Relaxed crystal structures

Ca7Bi3O2 (Cmmm), relaxed in vdW-DF-cx:
{"group": "Cmmm", "cell": {"a": 4.813, "b": 25.93, "c": 4.646}, "sites": [["Ca", "2a", 0, 0, 0], ["Ca", "4i", 0, 0.1988, 0], ["Ca", "4i", 0, 0.4048, 0], ["Ca", "4j", 0, 0.0965, 0.5], ["Bi", "2c", 0.5, 0, 0.5], ["Bi", "4j", 0, 0.3148, 0.5], ["O", "4i", 0, 0.0912, 0]]}

Ca3CuON2 (P4/mmm), relaxed in vdW-DF-cx:
{"group": "P4/mmm", "cell": {"a": 3.468, "c": 8.509}, "sites": [["Ca", "1a", 0, 0, 0], ["Ca", "2h", 0.5, 0.5, 0.2734], ["Cu", "1b", 0, 0, 0.5], ["O", "1c", 0.5, 0.5, 0], ["N", "2g", 0, 0, 0.288]]}

Ca2ScO3 (Immm), relaxed in vdW-DF-cx:
{"group": "Immm", "cell": {"a": 3.252, "b": 4.639, "c": 9.886}, "sites": [["Ca", "4i", 0, 0, 0.3322], ["Sc", "2a", 0, 0, 0], ["O", "2d", 0.5, 0, 0.5], ["O", "4j", 0.5, 0, 0.1524]]}

Ca2ScO3 (P-3m1), relaxed in vdW-DF-cx:
{"group": "P-3m1", "cell": {"a": 3.257, "c": 8.121}, "sites": [["Sc", "1a", 0, 0, 0], ["Ca", "2d", "1/3", "2/3", 0.6711], ["O", "2d", "1/3", "2/3", 0.1494], ["O", "1b", 0, 0, 0.5]]}

Ca7Tl3O2 (Cmmm), relaxed in vdW-DF-cx:
{"group": "Cmmm", "cell": {"a": 4.801, "b": 23.571, "c": 4.859}, "sites": [["Ca", "2a", 0, 0, 0], ["Ca", "4i", 0, 0.2014, 0], ["Ca", "4i", 0, 0.4001, 0], ["Ca", "4j", 0, 0.1, 0.5], ["Tl", "2c", 0.5, 0, 0.5], ["Tl", "4j", 0, 0.2974, 0.5], ["O", "4i", 0, 0.1026, 0]]}

Ca7Sb3O2 (I4/mmm), relaxed in vdW-DF-cx:
{"group": "I4/mmm", "cell": {"a": 4.683, "c": 25.776}, "sites": [["Ca", "2a", 0, 0, 0], ["Ca", "4e", 0, 0, 0.1986], ["Ca", "8g", 0, 0.5, 0.0943], ["Sb", "2b", 0, 0, 0.5], ["Sb", "4e", 0, 0, 0.3204], ["O", "4e", 0, 0, 0.0911]]}

Ca7Tl2AlO2 (Cmmm), relaxed in vdW-DF-cx:
{"group": "Cmmm", "cell": {"a": 4.791, "b": 23.581, "c": 4.845}, "sites": [["Ca", "2a", 0, 0, 0], ["Ca", "4i", 0, 0.201, 0], ["Ca", "4i", 0, 0.4009, 0], ["Ca", "4j", 0, 0.099, 0.5], ["Tl", "4j", 0, 0.2974, 0.5], ["Al", "2c", 0.5, 0, 0.5], ["O", "4i", 0, 0.1024, 0]]}

Ca7Tl2AlO2 (Amm2), relaxed in vdW-DF-cx:
{"group": "Amm2", "cell": {"a": 4.884, "b": 4.726, "c": 23.494}, "sites": [["Ca", "2a", 0, 0, 0], ["Ca", "2a", 0, 0, 0.2015], ["Ca", "2a", 0, 0, 0.7975], ["Ca", "2a", 0, 0, 0.3991], ["Ca", "2a", 0, 0, 0.6013], ["Ca", "2b", 0.5, 0, 0.1017], ["Ca", "2b", 0.5, 0, 0.898], ["Tl", "2b", 0.5, 0, 0.4996], ["Tl", "2b", 0.5, 0, 0.2931], ["Al", "2b", 0.5, 0, 0.707], ["O", "2a", 0, 0, 0.1027], ["O", "2a", 0, 0, 0.8965]]}

Ca7Sb3O2 (Cmmm), relaxed in vdW-DF-cx:
{"group": "Cmmm", "cell": {"a": 4.773, "b": 25.323, "c": 4.589}, "sites": [["Ca", "2a", 0, 0, 0], ["Ca", "4i", 0, 0.1998, 0], ["Ca", "4i", 0, 0.4038, 0], ["Ca", "4j", 0, 0.0971, 0.5], ["Sb", "2c", 0.5, 0, 0.5], ["Sb", "4j", 0, 0.3154, 0.5], ["O", "4i", 0, 0.0931, 0]]}
